Relaxed structures: I41/amd Sn(101) on P6/mmm NbB2(10-11)

2 cells of Sn(101) on 3 of NbB2(10-11), with [11-1] along [2-1-1-3]; the film is strained by +3.0% and −0.8% in the plane and −0.9% along its normal. The learned potential PET-MAD placed the film on the substrate, for up to three pairs of terminations. DFT then relaxed up to 6 Å on each side of the interface, with the rest of the substrate held and the rest of the film rigid, and the same atoms of each slab alone.

The interface (B36Nb18Sn20), relaxed in r2SCAN+rVV10:
74
Lattice="1.5491 4.2684 0 -7.7456 4.2684 0 0 0 38.4" pbc="T T F"
B -3.097 1.913 6.915
B 0.002 1.913 6.915
B -4.646 6.182 6.915
B -1.548 2.544 7.322
Nb -6.194 4.39 7.306
Nb -3.096 4.39 7.306
Nb 0.002 4.39 7.306
B -6.196 6.812 7.322
B -3.097 6.812 7.322
B -4.646 3.641 8.944
B -1.548 3.641 8.944
B -6.196 7.91 8.944
Nb -3.097 1.806 9.308
Nb 0.001 1.806 9.308
Nb -4.646 6.074 9.308
B -6.196 4.215 9.637
B -3.098 4.215 9.637
B 0 4.215 9.637
B -1.549 1.079 11.034
B -6.196 5.347 11.034
B -3.098 5.347 11.034
Nb -4.647 3.492 11.383
Nb -1.548 3.492 11.383
Nb -6.196 7.761 11.383
B 0 1.624 11.733
B -4.647 5.892 11.733
B -1.549 5.892 11.733
B -3.098 2.748 13.124
B 0 2.748 13.124
B -4.647 7.016 13.124
Nb -1.551 0.902 13.461
Nb -6.199 5.167 13.462
Nb -3.097 5.17 13.461
B -4.646 3.31 13.823
B -1.548 3.311 13.822
B -6.196 7.578 13.823
B 0.001 0.191 15.213
B -4.642 4.458 15.209
B -1.546 4.461 15.216
Nb -3.096 2.611 15.54
Nb 0 2.609 15.544
Nb -4.646 6.881 15.543
B -6.2 5.038 15.898
B -3.095 5.033 15.921
B -0.002 5.033 15.919
B -1.546 1.896 17.415
B -3.095 6.147 17.438
B -6.187 6.151 17.38
Nb -4.646 4.315 17.549
Nb 0.013 0.065 17.555
Nb -1.545 4.329 17.578
B -3.097 2.453 17.961
B 0.008 2.458 17.965
B -4.652 6.705 17.96
Sn -3.372 3.76 20.173
Sn -4.791 7.548 20.207
Sn 0.347 1.767 20.256
Sn -0.908 5.295 20.453
Sn -4.083 5.637 22.762
Sn -0.266 3.584 22.855
Sn -3.138 2.844 23.59
Sn -6.96 5.031 23.558
Sn -0.75 4.918 25.6
Sn -4.622 7.052 25.6
Sn 0.255 2.121 26.332
Sn -3.618 4.255 26.332
Sn -2.83 2.146 28.453
Sn -6.703 4.28 28.453
Sn -0.264 3.595 29.062
Sn -4.137 5.729 29.062
Sn 0.52 1.455 31.123
Sn -3.352 3.589 31.123
Sn -0.822 5.125 31.639
Sn -4.694 7.259 31.639

The strained slab of I41/amd Sn(101) alone (Sn20), relaxed in r2SCAN+rVV10:
20
Lattice="1.5491 4.2684 0 -7.7456 4.2684 0 0 0 25.6" pbc="T T F"
Sn 0.383 2.048 7.023
Sn -3.49 4.182 7.023
Sn -2.514 1.475 7.515
Sn -6.387 3.609 7.515
Sn -0.184 3.612 9.592
Sn -4.057 5.746 9.592
Sn -3.023 2.891 10.304
Sn -6.895 5.026 10.304
Sn -0.683 5.03 12.427
Sn -4.556 7.164 12.427
Sn 0.322 2.233 13.159
Sn -3.551 4.367 13.159
Sn -2.763 2.258 15.28
Sn -6.636 4.392 15.28
Sn -0.197 3.707 15.889
Sn -4.07 5.841 15.889
Sn -3.285 3.701 17.949
Sn -7.158 5.835 17.949
Sn -0.755 5.237 18.466
Sn -4.627 7.371 18.466
